Relaxed structures from a DFT study of one H2O molecule in amorphous SiOCN with 11% H (modelled as Si40O40N18C10H14)

They can include metastable forms, forms that only their symmetry keeps from distorting, and reference structures, such as a clean host or a free molecule. Many lattices were held, and may come from another functional. Learned potentials proposed many of the starting structures, and made any amorphous part.

A cell of the film with one added H2O (10 C, 16 H, 18 N, 41 O and 40 Si atoms), relaxed in r2SCAN+rVV10:
125
Lattice="11.8071 -0.0246 -0.1788 -0.0242 11.4162 0.0065 -0.1796 0.0069 11.4107" pbc="T T T"
O 10.587 7.38 -0.14
O 5.908 7.721 -0.058
Si 10.055 10.132 -0.097
C 2.257 3.485 0.047
Si 5.225 6.209 -0.031
C 0.748 0.798 0.052
Si 7.713 4.768 0.346
Si 9.026 7.557 0.297
C 3.335 6.582 0.355
Si 10.788 3.933 0.467
H 3.857 10.595 0.571
N 1.553 9.346 0.651
C 4.297 9.603 0.657
O 4.029 1.289 0.763
Si 1.291 2.337 1.105
N 6.114 5.094 1.054
Si 2.971 8.414 1.127
Si 2.651 5.11 1.322
H 5.153 9.639 1.343
C 9.196 4.322 1.378
N 10.858 10.022 1.421
Si 0.701 10.673 1.376
O 11.765 3.083 1.504
H 9.054 3.374 1.914
N 9.192 7.698 1.989
H 9.305 5.11 2.136
Si 3.883 1.666 2.329
O 2.323 2.219 2.397
Si 5.407 4.264 2.43
O 3.863 4.761 2.377
H 0.329 5.413 2.376
O 5.163 2.63 2.547
H 8.343 7.82 2.54
Si 10.472 8.739 2.51
C 1.372 5.537 2.662
O 2.739 8.084 2.712
O 1.288 11.097 2.842
O 0.041 7.955 2.915
Si 1.446 7.268 3.308
O 3.817 0.447 3.392
H 1.575 4.803 3.452
H 8.4 1.77 3.616
N 6.378 4.446 3.799
H 4.505 7.696 3.751
O 9.907 9.253 3.948
H 9.298 3.231 4.025
Si 2.361 0.057 4.075
H 6.549 5.42 4.055
O 5.332 7.334 4.108
C 8.617 2.472 4.436
H 1.681 2.311 4.58
O 10.368 0.268 4.891
O 1.595 7.56 4.911
O 2.573 10.08 4.897
Si 7.067 3.373 4.967
H 5.182 7.25 5.065
C 1.701 1.404 5.198
Si 10.441 10.098 5.208
H 0.644 1.149 5.337
H 8.73 7.543 5.554
Si 1.606 9.021 5.64
Si 9.557 1.468 5.67
O 6.041 2.317 5.688
O 0.137 9.678 5.702
O 7.537 4.419 6.088
H 0.745 6.339 6.164
N 8.097 7.107 6.217
O 9.5 9.764 6.483
O 10.691 2.251 6.553
O 9.977 5.061 6.621
O 8.502 0.728 6.675
Si 8.431 5.52 6.801
Si 2.346 1.944 6.88
N 0.77 5.687 6.939
N 6.823 9.782 6.949
O 3.907 1.571 7.017
O 2.395 3.57 7.059
O 5.582 7.37 7.12
O 2.08 8.717 7.13
Si 5.459 1.971 7.164
O 3.586 5.912 7.25
Si 7.055 8.079 7.167
Si 8.326 10.629 7.215
Si 2.226 5.091 7.579
Si 11.223 5.172 7.652
O 4.066 10.302 7.765
O 6.074 0.659 7.896
Si 11.517 2.14 7.955
N 1.224 1.332 8.105
O 5.817 3.217 8.134
Si 5.644 10.522 8.057
Si 4.605 6.709 8.258
O 8.002 5.39 8.354
Si 2.88 9.357 8.372
N -0.022 3.764 8.721
O 10.69 6.249 8.775
N 7.57 7.921 8.82
O 8.484 10.516 8.829
O 10.674 1.175 8.956
N 2.11 5.312 9.303
C 3.7 7.999 9.292
N 1.774 10.222 9.403
Si 7.319 6.372 9.451
Si 1.64 0.515 9.63
Si 5.846 3.908 9.589
C 5.529 5.727 9.57
Si 7.626 9.4 9.676
N 5.963 9.925 9.664
O 3.091 1.233 9.828
Si 1.004 4.263 10.117
Si 2.443 6.833 10.074
N 0.888 7.583 10.1
Si 11.317 6.572 10.237
O 11.059 9.802 10.195
Si 0.778 9.245 10.448
O 4.734 3.163 10.49
O 7.222 3.749 10.5
Si 4.875 8.902 10.544
Si 10.646 1.257 10.578
O 10.174 2.779 10.835
Si 3.473 2.328 10.956
N 8.006 6.265 11.016
O 9.486 0.278 11.125
N 8.481 9.155 11.123
N -0.166 5.083 11.165

A cell of the film with one added H2O (10 C, 16 H, 18 N, 41 O and 40 Si atoms), relaxed in r2SCAN+rVV10:
125
Lattice="11.8071 -0.0246 -0.1788 -0.0242 11.4162 0.0065 -0.1796 0.0069 11.4107" pbc="T T T"
O 10.578 7.38 -0.139
O 5.9 7.718 -0.052
Si 10.049 10.125 -0.099
Si 5.221 6.203 -0.033
C 0.742 0.797 0.052
C 2.261 3.482 0.052
Si 7.719 4.751 0.348
Si 9.015 7.555 0.294
C 3.33 6.581 0.357
Si 10.782 3.936 0.474
H 8.08 1.214 0.585
N 1.546 9.352 0.646
H 3.843 10.594 0.561
C 4.287 9.605 0.653
O 4.07 1.305 0.781
H 6.611 1.456 1.004
Si 1.284 2.336 1.103
N 6.114 5.085 1.053
Si 2.962 8.416 1.136
O 7.526 1.597 1.286
Si 2.652 5.115 1.332
H 5.141 9.651 1.34
C 9.209 4.353 1.386
N 10.85 10.024 1.417
Si 0.693 10.67 1.378
O 11.763 3.082 1.504
H 9.05 3.424 1.947
N 9.18 7.707 1.986
H 9.328 5.173 2.107
Si 3.867 1.662 2.35
O 2.31 2.207 2.396
Si 5.41 4.254 2.428
O 3.873 4.776 2.384
H 0.332 5.396 2.388
H 8.335 7.849 2.536
Si 10.467 8.739 2.507
O 5.131 2.634 2.602
C 1.374 5.531 2.671
O 2.711 8.091 2.708
O 1.273 11.094 2.847
O 0.025 7.941 2.901
Si 1.437 7.267 3.308
O 3.799 0.434 3.399
H 1.584 4.802 3.464
H 8.397 1.806 3.601
N 6.387 4.449 3.793
O 9.909 9.257 3.944
H 6.707 5.394 4.002
Si 2.344 0.047 4.083
H 9.298 3.251 4.05
C 8.62 2.48 4.442
H 1.661 2.304 4.584
O 10.368 0.268 4.896
O 1.559 7.556 4.913
O 2.554 10.075 4.907
Si 7.068 3.366 4.97
C 1.689 1.398 5.203
Si 10.437 10.099 5.208
H 0.632 1.141 5.348
Si 1.593 9.011 5.646
Si 9.552 1.469 5.669
O 6.031 2.317 5.683
H 8.86 7.592 5.748
O 0.126 9.675 5.721
O 7.515 4.427 6.088
H 0.733 6.328 6.162
N 8.087 7.108 6.196
O 9.484 9.754 6.475
O 10.686 2.248 6.559
O 9.964 5.068 6.625
O 8.496 0.724 6.672
Si 8.415 5.52 6.802
Si 2.337 1.943 6.883
N 0.758 5.685 6.945
N 6.812 9.776 6.948
O 3.899 1.571 7.02
O 2.381 3.568 7.059
O 5.586 7.354 7.132
O 2.07 8.706 7.136
Si 5.452 1.97 7.161
Si 7.041 8.069 7.166
Si 8.314 10.625 7.21
O 3.575 5.904 7.255
Si 2.215 5.089 7.581
Si 11.211 5.171 7.658
O 4.057 10.3 7.766
O 6.066 0.657 7.894
Si 11.513 2.14 7.958
N 1.222 1.335 8.115
O 5.812 3.216 8.13
Si 5.635 10.518 8.056
Si 4.598 6.703 8.252
O 7.993 5.385 8.357
Si 2.873 9.351 8.371
N -0.032 3.763 8.728
O 10.68 6.247 8.781
N 7.572 7.918 8.819
O 8.476 10.515 8.825
O 10.667 1.177 8.96
N 2.102 5.311 9.307
C 3.694 7.996 9.293
N 1.766 10.22 9.4
Si 7.311 6.369 9.453
Si 1.637 0.511 9.634
Si 5.847 3.91 9.583
C 5.518 5.724 9.572
Si 7.619 9.396 9.671
N 5.957 9.924 9.666
O 3.091 1.22 9.852
Si 1.001 4.262 10.122
Si 2.437 6.832 10.077
N 0.881 7.582 10.104
Si 11.311 6.569 10.242
O 11.05 9.806 10.191
Si 0.771 9.245 10.447
O 4.748 3.145 10.491
O 7.23 3.758 10.479
Si 4.866 8.897 10.544
Si 10.648 1.26 10.58
O 10.156 2.773 10.852
Si 3.477 2.328 10.964
N 7.994 6.263 11.018
O 9.476 0.279 11.12
N 8.472 9.156 11.121
N -0.169 5.08 11.169

A cell of the film with one added H2O (10 C, 16 H, 18 N, 41 O and 40 Si atoms), relaxed in r2SCAN+rVV10:
125
Lattice="11.8071 -0.0246 -0.1788 -0.0242 11.4162 0.0065 -0.1796 0.0069 11.4107" pbc="T T T"
O 10.585 7.372 -0.127
O 5.909 7.714 -0.06
Si 10.054 10.129 -0.098
C 0.744 0.795 0.046
C 2.257 3.479 0.049
Si 5.223 6.204 -0.036
Si 7.718 4.766 0.34
Si 9.022 7.557 0.296
C 3.336 6.577 0.357
Si 10.788 3.928 0.469
N 1.558 9.353 0.64
H 3.862 10.591 0.568
C 4.301 9.6 0.659
O 4.036 1.289 0.761
Si 1.288 2.33 1.101
N 6.12 5.094 1.054
Si 2.971 8.416 1.135
Si 2.653 5.107 1.326
H 5.158 9.636 1.346
C 9.197 4.322 1.378
N 10.859 10.021 1.418
Si 0.7 10.669 1.369
O 11.764 3.075 1.506
H 9.05 3.374 1.914
N 9.168 7.713 1.99
H 9.305 5.112 2.134
Si 3.882 1.663 2.324
O 2.322 2.204 2.396
Si 5.414 4.251 2.418
O 3.875 4.757 2.375
H 0.34 5.374 2.407
H 8.315 7.934 2.504
Si 10.471 8.732 2.502
O 5.162 2.621 2.562
C 1.384 5.522 2.675
O 2.713 8.088 2.704
O 1.288 11.094 2.837
O 0.024 7.919 2.882
Si 1.439 7.263 3.302
O 3.819 0.438 3.391
H 1.612 4.799 3.469
H 8.353 1.711 3.639
N 6.386 4.441 3.789
O 9.933 9.244 3.947
H 5.557 10.896 3.861
H 9.274 3.184 3.98
H 6.699 5.387 4.001
O 6.424 10.488 4.016
Si 2.349 0.053 4.074
C 8.597 2.442 4.425
H 1.686 2.316 4.576
O 10.375 0.268 4.893
O 1.559 7.564 4.905
O 2.574 10.083 4.9
H 6.401 10.213 4.949
Si 7.063 3.354 4.965
C 1.7 1.407 5.192
Si 10.448 10.099 5.204
H 0.639 1.157 5.325
Si 1.605 9.018 5.637
Si 9.55 1.462 5.664
O 6.017 2.319 5.682
H 8.811 7.566 5.659
O 0.145 9.695 5.717
O 7.541 4.405 6.076
H 0.74 6.338 6.167
N 8.083 7.097 6.19
O 9.495 9.753 6.47
O 10.679 2.253 6.551
O 9.974 5.07 6.622
O 8.5 0.722 6.674
Si 8.423 5.512 6.794
Si 2.337 1.943 6.88
N 0.765 5.69 6.946
N 6.817 9.773 6.932
O 3.897 1.565 7.022
O 2.384 3.567 7.056
O 5.585 7.362 7.135
O 2.085 8.705 7.125
Si 5.45 1.966 7.163
Si 7.048 8.06 7.163
Si 8.328 10.622 7.206
O 3.582 5.9 7.257
Si 2.219 5.088 7.582
Si 11.218 5.174 7.657
O 4.064 10.293 7.76
O 6.07 0.648 7.88
Si 11.508 2.14 7.951
N 1.216 1.33 8.102
O 5.82 3.206 8.135
Si 5.639 10.513 8.058
O 7.991 5.381 8.346
Si 4.601 6.702 8.255
Si 2.877 9.347 8.368
N -0.029 3.762 8.723
O 10.682 6.245 8.784
N 7.583 7.917 8.811
O 8.475 10.509 8.818
O 10.666 1.175 8.953
N 2.104 5.307 9.307
C 3.696 7.994 9.294
Si 7.318 6.369 9.445
N 1.769 10.218 9.392
Si 1.634 0.51 9.624
Si 5.847 3.904 9.588
C 5.528 5.721 9.57
Si 7.627 9.393 9.672
N 5.963 9.913 9.658
O 3.087 1.228 9.827
Si 1 4.258 10.12
Si 2.439 6.829 10.078
N 0.884 7.579 10.104
Si 11.314 6.568 10.245
O 11.055 9.796 10.191
Si 0.776 9.242 10.443
O 4.732 3.161 10.487
O 7.223 3.743 10.498
Si 4.871 8.896 10.546
Si 10.641 1.255 10.575
O 10.171 2.777 10.836
Si 3.47 2.325 10.951
N 8.008 6.262 11.009
O 9.482 0.274 11.118
N 8.482 9.152 11.116
N -0.167 5.078 11.17

A cell of the film with one added H2O (10 C, 16 H, 18 N, 41 O and 40 Si atoms), relaxed in r2SCAN+rVV10:
125
Lattice="11.8071 -0.0246 -0.1788 -0.0242 11.4162 0.0065 -0.1796 0.0069 11.4107" pbc="T T T"
O 10.605 7.404 -0.135
Si 10.077 10.12 -0.147
Si 5.242 6.222 -0.02
O 5.924 7.735 -0.047
C 0.762 0.822 0.07
C 2.283 3.507 0.059
Si 9.044 7.565 0.304
Si 7.74 4.776 0.37
C 3.356 6.602 0.367
Si 10.811 3.967 0.496
H 3.871 10.615 0.556
N 1.569 9.373 0.652
C 4.31 9.624 0.652
O 4.041 1.305 0.783
Si 1.309 2.372 1.123
N 6.137 5.114 1.076
Si 2.987 8.439 1.142
Si 2.669 5.135 1.337
H 5.166 9.672 1.337
C 9.217 4.338 1.408
N 10.868 10.026 1.387
Si 0.72 10.702 1.37
O 0.032 3.213 1.703
H 9.101 3.368 1.914
H 10.036 0.25 2.012
N 9.214 7.713 1.997
O 10.114 1.199 2.217
H 9.318 5.115 2.177
Si 3.893 1.678 2.349
O 2.338 2.237 2.418
Si 5.422 4.27 2.437
O 3.885 4.783 2.391
H 0.355 5.458 2.379
Si 10.495 8.757 2.5
O 5.172 2.642 2.58
H 8.373 7.839 2.557
C 1.395 5.573 2.673
O 2.741 8.127 2.717
O 0.056 7.982 2.929
O 1.275 11.115 2.857
H 10.569 1.204 3.071
Si 1.471 7.3 3.32
O 3.817 0.455 3.406
H 1.583 4.833 3.462
H 8.412 1.846 3.672
N 6.384 4.47 3.815
O 9.929 9.353 3.906
H 6.692 5.419 4.023
Si 2.359 0.074 4.086
H 9.288 3.296 4.107
C 8.613 2.529 4.511
H 1.671 2.332 4.599
O 10.387 0.322 4.942
O 1.592 7.581 4.926
O 2.567 10.106 4.918
Si 7.053 3.408 5.014
C 1.701 1.422 5.212
Si 10.454 10.138 5.208
H 0.647 1.161 5.367
Si 9.548 1.512 5.729
O 6.021 2.348 5.71
Si 1.61 9.038 5.654
O 0.137 9.695 5.716
H 8.932 7.622 5.852
O 7.485 4.478 6.126
H 0.759 6.352 6.174
N 8.122 7.127 6.215
O 9.491 9.772 6.457
O 10.689 2.286 6.6
O 9.976 5.073 6.638
O 8.501 0.736 6.705
Si 8.433 5.538 6.83
Si 2.348 1.958 6.897
N 0.777 5.695 6.946
O 3.906 1.577 7.045
N 6.826 9.782 6.952
O 2.399 3.581 7.07
O 5.611 7.346 7.131
O 2.076 8.733 7.147
Si 5.456 1.981 7.189
Si 7.056 8.076 7.176
Si 8.325 10.628 7.217
O 3.595 5.914 7.263
Si 2.233 5.102 7.592
Si 11.231 5.189 7.664
O 4.078 10.307 7.761
O 6.082 0.663 7.897
Si 11.529 2.166 7.992
N 1.231 1.349 8.124
Si 5.652 10.526 8.06
O 5.829 3.216 8.166
Si 4.622 6.707 8.261
O 8.033 5.389 8.39
Si 2.896 9.366 8.378
N -0.008 3.79 8.743
O 10.706 6.281 8.776
N 7.581 7.923 8.829
O 8.502 10.503 8.825
O 10.688 1.207 8.992
N 2.126 5.328 9.316
C 3.72 8.008 9.294
N 1.804 10.243 9.413
Si 7.332 6.377 9.47
Si 1.657 0.535 9.646
Si 5.868 3.915 9.617
C 5.543 5.732 9.588
Si 7.632 9.401 9.679
N 5.975 9.934 9.667
O 3.107 1.255 9.844
Si 1.02 4.287 10.137
Si 2.466 6.846 10.085
N 0.914 7.6 10.107
Si 11.336 6.596 10.239
O 11.084 9.8 10.161
Si 0.807 9.26 10.446
O 4.763 3.171 10.526
O 7.245 3.758 10.524
Si 4.887 8.911 10.547
Si 10.652 1.279 10.618
O 10.196 2.801 10.879
Si 3.49 2.346 10.974
N 8.021 6.275 11.034
O 9.493 0.259 11.083
N 8.494 9.155 11.12
N -0.152 5.113 11.171

A cell of the film with one added H2O (10 C, 16 H, 18 N, 41 O and 40 Si atoms), relaxed in r2SCAN+rVV10:
125
Lattice="11.8071 -0.0246 -0.1788 -0.0242 11.4162 0.0065 -0.1796 0.0069 11.4107" pbc="T T T"
Si 5.229 6.147 -0.064
O 10.59 7.323 -0.147
Si 10.052 10.066 -0.127
C 0.741 0.737 0.023
C 2.256 3.422 0.024
Si 7.721 4.701 0.308
C 3.348 6.52 0.325
Si 9.023 7.492 0.271
Si 10.783 3.872 0.454
H 3.858 10.534 0.525
N 1.557 9.296 0.616
C 4.298 9.544 0.62
O 4.022 1.224 0.734
N 6.126 5.035 1.024
Si 1.288 2.275 1.08
Si 2.972 8.361 1.108
C 9.185 4.247 1.344
Si 2.67 5.052 1.289
H 5.154 9.59 1.305
Si 0.695 10.609 1.347
N 10.854 9.958 1.39
O 11.766 3.024 1.498
H 9.039 3.286 1.857
N 9.186 7.638 1.961
H 9.306 5.003 2.131
Si 3.879 1.595 2.301
O 3.884 4.691 2.342
H 0.359 5.367 2.336
O 2.322 2.156 2.371
Si 5.42 4.182 2.384
O 5.165 2.552 2.525
H 8.348 7.76 2.524
Si 10.475 8.668 2.479
C 1.403 5.484 2.612
O 2.724 8.039 2.679
O 1.277 11.04 2.815
O 0.044 7.893 2.878
Si 1.45 7.207 3.276
O 3.809 0.378 3.365
H 1.609 4.761 3.411
H 8.297 1.56 3.635
H 11.36 3.997 3.76
N 6.392 4.366 3.757
H 9.223 3.049 3.889
O 9.909 9.196 3.913
O 10.765 4.717 4.011
H 6.735 5.305 3.955
Si 2.327 11.406 4.055
C 8.566 2.321 4.384
H 1.717 2.258 4.545
O 10.387 0.197 4.885
Si 7.06 3.272 4.929
O 1.585 7.486 4.883
O 2.557 10.021 4.88
H 10.633 4.655 4.974
C 1.697 1.35 5.163
Si 10.447 10.023 5.182
H 0.632 1.117 5.281
Si 9.545 1.388 5.641
H 8.82 7.496 5.649
Si 1.605 8.942 5.612
O 6.005 2.259 5.661
O 0.133 9.593 5.689
O 7.58 4.317 6.031
H 0.73 6.267 6.138
N 8.075 7.029 6.158
O 9.49 9.678 6.445
O 10.666 2.209 6.52
O 9.977 5.018 6.624
O 8.503 0.649 6.655
Si 8.41 5.448 6.767
Si 2.328 1.881 6.854
N 0.756 5.628 6.926
N 6.818 9.709 6.913
O 3.887 1.504 7.002
O 2.372 3.507 7.029
Si 5.439 1.904 7.141
O 5.586 7.291 7.104
Si 7.043 8.003 7.133
O 2.08 8.64 7.104
O 3.578 5.836 7.232
Si 8.323 10.548 7.184
Si 2.215 5.027 7.558
Si 11.224 5.126 7.664
O 4.063 10.234 7.733
O 6.064 0.59 7.859
Si 11.498 2.084 7.926
Si 5.641 10.45 8.022
N 1.203 1.27 8.073
O 5.804 3.15 8.107
Si 4.6 6.641 8.227
O 7.979 5.31 8.316
Si 2.878 9.289 8.341
N -0.035 3.704 8.706
O 10.677 6.198 8.775
N 7.584 7.85 8.781
O 8.486 10.441 8.795
O 10.655 1.12 8.926
N 2.099 5.248 9.283
C 3.697 7.934 9.264
Si 7.316 6.305 9.418
N 1.77 10.16 9.367
C 5.526 5.661 9.544
Si 1.631 0.452 9.597
Si 5.84 3.844 9.562
Si 7.627 9.327 9.643
N 5.965 9.852 9.627
O 3.08 1.176 9.794
Si 0.999 4.2 10.103
Si 2.444 6.771 10.051
N 0.889 7.521 10.083
Si 11.319 6.514 10.235
O 11.056 9.738 10.163
Si 0.778 9.186 10.419
O 4.73 3.1 10.468
O 7.22 3.681 10.464
Si 4.874 8.835 10.512
Si 10.641 1.193 10.55
O 10.186 2.716 10.817
Si 3.465 2.264 10.927
N 8.013 6.198 10.978
O 9.481 0.212 11.092
N 8.48 9.087 11.091
N -0.168 5.02 11.151
O 5.735 7.665 11.323

A cell of the film with one added H2O (10 C, 16 H, 18 N, 41 O and 40 Si atoms), relaxed in r2SCAN+rVV10:
125
Lattice="11.2097 -0.1051 0.1623 -0.1026 11.5566 -0.0833 0.1609 -0.0828 11.475" pbc="T T T"
Si 4.412 4.349 0.146
H 6.251 1.813 0.17
Si 5.139 7.059 0.181
O -0.006 1.25 0.345
H -0.048 6.289 0.323
C 6.145 0.731 0.354
H 1.502 6.34 0.386
O 10.277 9.039 0.436
Si 0.535 9.835 0.438
Si 3.449 9.269 0.491
O 0.739 5.781 0.6
Si 8.213 7.202 0.604
C 6.681 6.162 0.738
N 1.833 8.714 0.652
Si 7.915 0.327 0.941
Si 4.342 0.573 0.951
H 0.275 3.81 1.07
O 4.489 8.189 1.132
O 8.801 1.675 1.296
O 3.838 10.618 1.325
H 1.679 8.263 1.558
Si 10.391 1.69 1.776
N 0.01 3.26 1.89
N 4.837 4.248 1.889
O 8.898 7.154 2.043
O 0.494 10.411 1.987
O 4.065 1.688 2.164
O 7.771 10.935 2.189
Si 6.136 5.35 2.289
N 7.605 4.636 2.838
Si 4.488 3.017 3.099
Si 8.74 5.933 3.092
N 10.482 0.735 3.191
O 10.122 5.205 3.292
O 5.78 6.477 3.443
Si 11.195 4.026 3.482
Si 10.865 10.705 3.477
O 6.866 8.909 3.554
Si 7.89 10.167 3.608
O 5.945 2.783 3.83
H 0.724 7.918 3.84
O 8.413 2.085 3.941
O 1.154 5.059 3.939
N 9.535 9.624 3.869
Si 7.442 3.378 4.002
Si 6.665 7.514 4.362
Si 9.87 1.632 4.49
H 2.372 2.993 4.525
C 8.405 6.873 4.58
O 10.798 2.952 4.654
C 3.408 3.297 4.731
O 0.558 10.921 4.724
C 0.26 7.71 4.815
Si 9.667 8.222 4.929
O 7.41 11.041 4.92
H 3.817 2.441 5.301
Si 0.597 5.919 5.259
N 7.877 4.061 5.506
H 0.773 8.375 5.526
O 5.864 7.82 5.734
Si 8.7 5.558 5.783
N 9.792 0.626 5.868
O 4.108 5.967 6.01
Si 3.176 4.63 6.179
N 10.36 5.256 6.194
Si 8.198 0.204 6.298
O 1.738 5.441 6.317
Si 11.284 -0.106 6.373
O 9.163 8.668 6.432
O 7.401 1.588 6.643
O 0.819 1.293 6.834
Si 4.839 7.182 6.812
Si 7.772 3.149 6.951
O 7.947 6.13 7.071
O 0.048 10.435 7.314
O 8.24 10.818 7.528
O 3.332 3.845 7.64
O 4.105 8.428 7.556
H 3.263 11.317 7.594
Si 10.507 4.487 7.723
H 1.565 7.644 7.803
Si 8.614 9.253 7.834
N 9.194 3.389 7.908
N 6.566 3.886 7.934
O 0.561 3.654 7.973
O 5.509 6.367 8.022
Si 6.886 5.562 8.135
Si 0.614 2.056 8.275
O 7.177 8.733 8.446
N 3.152 10.859 8.491
C 1.625 8.309 8.671
Si 0.284 9.57 8.732
O 10.555 5.721 8.817
Si 3.264 9.176 8.754
O 4.776 2.11 8.995
Si 3.321 2.91 9.008
N 2.074 1.712 9.067
C 9.791 8.703 9.19
Si 6.162 2.886 9.267
O 7.512 1.935 9.434
N 10.42 1.54 9.459
Si 9.021 2.617 9.468
Si 9.534 6.735 9.549
C 7.751 6.19 9.577
H 1.474 7.678 9.561
Si 2.493 0.212 9.839
Si 7.034 7.865 9.805
O 5.51 7.715 10.235
C 0.767 10.755 10.205
O 3.698 9.358 10.348
N 6.002 3.908 10.642
Si 10.682 0.342 10.697
H 6.269 0.22 10.812
C 3.11 3.578 10.758
N 8.814 3.781 10.76
H 2.369 4.385 10.792
Si 9.266 9.425 10.849
Si 7.422 4.88 10.867
O 3.447 0.644 11.136
H 9.675 4.236 11.066
N 9.06 11.118 11.068
H 2.644 2.723 11.248
O 9.689 6.524 11.197
N 7.864 8.53 11.233
O 4.172 5.85 11.456

A cell of the film with one added H2O (10 C, 16 H, 18 N, 41 O and 40 Si atoms), relaxed in r2SCAN+rVV10:
125
Lattice="11.2097 -0.1051 0.1623 -0.1026 11.5566 -0.0833 0.1609 -0.0828 11.475" pbc="T T T"
Si 4.436 4.331 0.148
H 6.24 1.801 0.164
Si 5.153 7.064 0.185
C 6.133 0.721 0.358
O 10.257 9.05 0.448
Si 0.526 9.825 0.437
O 11.185 1.172 0.499
Si 3.429 9.27 0.471
Si 8.227 7.204 0.601
N 1.82 8.732 0.557
C 6.688 6.16 0.739
Si 7.905 0.322 0.943
Si 4.327 0.568 0.953
H 2.523 6.043 1.031
H 0.271 3.779 1.075
H 1.625 7.906 1.142
O 4.463 8.182 1.119
O 8.784 1.673 1.308
O 3.807 10.617 1.321
O 1.678 6.065 1.517
Si 10.373 1.684 1.78
N -0.001 3.258 1.906
N 4.842 4.246 1.895
O 0.495 10.425 1.978
O 8.87 7.182 2.057
O 4.061 1.689 2.17
O 7.769 10.929 2.192
Si 6.152 5.346 2.289
H 1.878 5.837 2.44
N 7.623 4.633 2.839
Si 4.49 3.013 3.105
Si 8.751 5.945 3.087
N 10.478 0.734 3.196
O 10.156 5.242 3.257
O 5.787 6.468 3.446
Si 11.169 4.021 3.499
Si 10.871 10.701 3.472
O 6.868 8.904 3.557
Si 7.893 10.161 3.609
O 5.945 2.787 3.835
H 0.729 7.908 3.834
O 8.398 2.07 3.946
N 9.539 9.622 3.871
Si 7.444 3.375 4.004
O 1.148 5.03 3.977
Si 6.672 7.509 4.364
Si 9.854 1.618 4.496
H 2.38 2.978 4.553
C 8.413 6.869 4.582
O 10.76 2.957 4.664
C 3.413 3.303 4.743
O 0.56 10.922 4.722
C 0.268 7.708 4.813
Si 9.674 8.221 4.93
O 7.412 11.035 4.923
H 3.842 2.46 5.317
Si 0.589 5.926 5.288
N 7.88 4.056 5.506
H 0.784 8.377 5.519
O 5.871 7.815 5.735
Si 8.693 5.558 5.787
N 9.79 0.618 5.874
O 4.095 5.986 6.01
Si 3.176 4.642 6.191
N 10.353 5.257 6.201
Si 8.197 0.195 6.305
O 1.734 5.447 6.336
Si 11.285 -0.114 6.375
O 9.17 8.664 6.433
O 7.401 1.582 6.646
O 0.821 1.287 6.835
Si 4.839 7.193 6.816
Si 7.768 3.145 6.951
O 7.93 6.131 7.065
O 0.05 10.428 7.314
O 8.24 10.81 7.534
O 4.119 8.447 7.556
H 3.215 11.337 7.584
O 3.333 3.857 7.65
Si 10.499 4.486 7.731
H 1.591 7.651 7.827
Si 8.621 9.245 7.838
N 9.186 3.391 7.91
N 6.558 3.882 7.929
O 0.555 3.651 7.964
O 5.498 6.359 8.02
Si 6.879 5.559 8.134
Si 0.607 2.054 8.272
O 7.181 8.722 8.441
N 3.141 10.881 8.486
C 1.645 8.323 8.69
Si 0.292 9.573 8.742
O 10.559 5.716 8.824
Si 3.283 9.2 8.759
O 4.768 2.114 9.003
Si 3.315 2.914 9.012
N 2.065 1.725 9.073
C 9.797 8.701 9.195
Si 6.161 2.882 9.264
O 7.509 1.932 9.435
N 10.413 1.541 9.453
Si 9.017 2.616 9.469
C 7.755 6.182 9.571
Si 9.544 6.731 9.569
H 1.499 7.706 9.588
Si 2.482 0.222 9.844
Si 7.038 7.856 9.801
O 5.512 7.691 10.227
C 0.755 10.77 10.207
O 3.773 9.406 10.333
N 6.011 3.903 10.642
Si 10.673 0.346 10.695
H 6.255 0.201 10.82
C 3.108 3.595 10.763
N 8.816 3.777 10.763
H 2.397 4.43 10.782
Si 9.26 9.428 10.85
Si 7.43 4.883 10.866
O 3.436 0.665 11.14
H 9.671 4.252 11.054
N 9.05 11.124 11.067
O 9.685 6.511 11.208
N 7.857 8.527 11.227
H 2.618 2.754 11.254
O 4.189 5.839 11.472
